Relaxed crystal structures

AgAuCl4 (C2/c), relaxed in PBE:
{"group": "C2/c", "cell": {"a": 15.888, "b": 4.5, "c": 13.193, "beta": 130.35}, "sites": [["Au", "4a", 0, 0, 0], ["Ag", "4e", 0, 0.4898, 0.25], ["Cl", "8f", 0.1107, 0.0855, 0.9454], ["Cl", "8f", 0.1143, 0.3063, 0.1849]]}

Ag2PtCl6 (R-3), relaxed in PBE:
{"group": "R-3", "cell": {"a": 6.799, "c": 19.103}, "sites": [["Pt", "3a", 0, 0, 0], ["Ag", "6c", 0, 0, 0.3215], ["Cl", "18f", 0.2799, -0.0074, 0.0702]]}

AgSbCl6 (R-3), relaxed in PBE:
{"group": "R-3", "cell": {"a": 6.615, "c": 17.67}, "sites": [["Sb", "3a", 0, 0, 0], ["Ag", "3b", 0, 0, 0.5], ["Cl", "18f", 0.2971, 0.3069, 0.0793]]}

AgBrCl4 (C2/c), relaxed in PBE:
{"group": "C2/c", "cell": {"a": 16.021, "b": 4.753, "c": 13.391, "beta": 132.91}, "sites": [["Br", "4a", 0, 0, 0], ["Ag", "4e", 0, 0.4913, 0.25], ["Cl", "8f", 0.117, 0.1431, 0.9559], ["Cl", "8f", 0.1204, 0.2779, 0.2096]]}

BrCl3 (Immm), no spin, relaxed in PBE:
{"group": "Immm", "cell": {"a": 10.953, "b": 7.361, "c": 8.116}, "sites": [["Br", "4e", 0.1748, 0, 0], ["Cl", "4g", 0, 0.2337, 0], ["Cl", "8n", 0.3133, 0.2306, 0]]}

AgBrCl4 (Pccm), relaxed in PBE:
{"group": "Pccm", "cell": {"a": 6.964, "b": 9.819, "c": 7.736}, "sites": [["Ag", "2e", 0, 0, 0.25], ["Br", "2d", 0.5, 0, 0], ["Cl", "4q", 0.1949, 0.1202, 0], ["Cl", "4q", 0.4178, 0.4154, 0]]}

AgBrCl4 (C2221), relaxed in PBE:
{"group": "C222_1", "cell": {"a": 6.391, "b": 23.226, "c": 6.387}, "sites": [["Ag", "4b", 0, 0.2496, 0.25], ["Br", "4b", 0, 0.6805, 0.25], ["Cl", "8c", 0.2675, 0.3126, 0.0184], ["Cl", "8c", 0.2823, 0.4569, 0.0143]]}

AgBrCl2 (P42/m), no spin, relaxed in PBE:
{"group": "P4_2/m", "cell": {"a": 7.419, "c": 7.317}, "sites": [["Ag", "2e", 0, 0, 0.25], ["Br", "2c", 0, 0.5, 0], ["Cl", "4j", 0.1447, 0.2055, 0]]}

AgICl4 (C2/c), relaxed in PBE:
{"group": "C2/c", "cell": {"a": 16.639, "b": 5.003, "c": 13.784, "beta": 134.02}, "sites": [["I", "4a", 0, 0, 0], ["Ag", "4e", 0, 0.4972, 0.25], ["Cl", "8f", 0.1186, 0.1847, 0.9617], ["Cl", "8f", 0.1202, 0.2573, 0.2226]]}

AgICl8 (C2/c), relaxed in PBE:
{"group": "C2/c", "cell": {"a": 22.659, "b": 5.007, "c": 13.882, "beta": 106.32}, "sites": [["I", "4a", 0, 0, 0], ["Ag", "4e", 0, 0.502, 0.25], ["Cl", "8f", 0.0649, 0.181, 0.892], ["Cl", "8f", 0.0652, 0.2638, 0.1509], ["Cl", "8f", 0.2085, 0.0296, 0.8819], ["Cl", "8f", 0.2064, 0.4262, 0.1337]]}

AgBrCl8 (Pccm), relaxed in PBE:
{"group": "Pccm", "cell": {"a": 6.57, "b": 16.556, "c": 7.878}, "sites": [["Ag", "2e", 0, 0, 0.25], ["Br", "2d", 0.5, 0, 0], ["Cl", "4q", 0.1861, 0.0775, 0], ["Cl", "4q", 0.0818, 0.2677, 0], ["Cl", "4q", 0.9344, 0.375, 0], ["Cl", "4q", 0.3613, 0.4733, 0]]}

Cl (Cmce), no spin, relaxed in PBE:
{"group": "Cmce", "cell": {"a": 7.992, "b": 4.291, "c": 8.339}, "sites": [["Cl", "8f", 0, 0.1134, 0.1065]]}
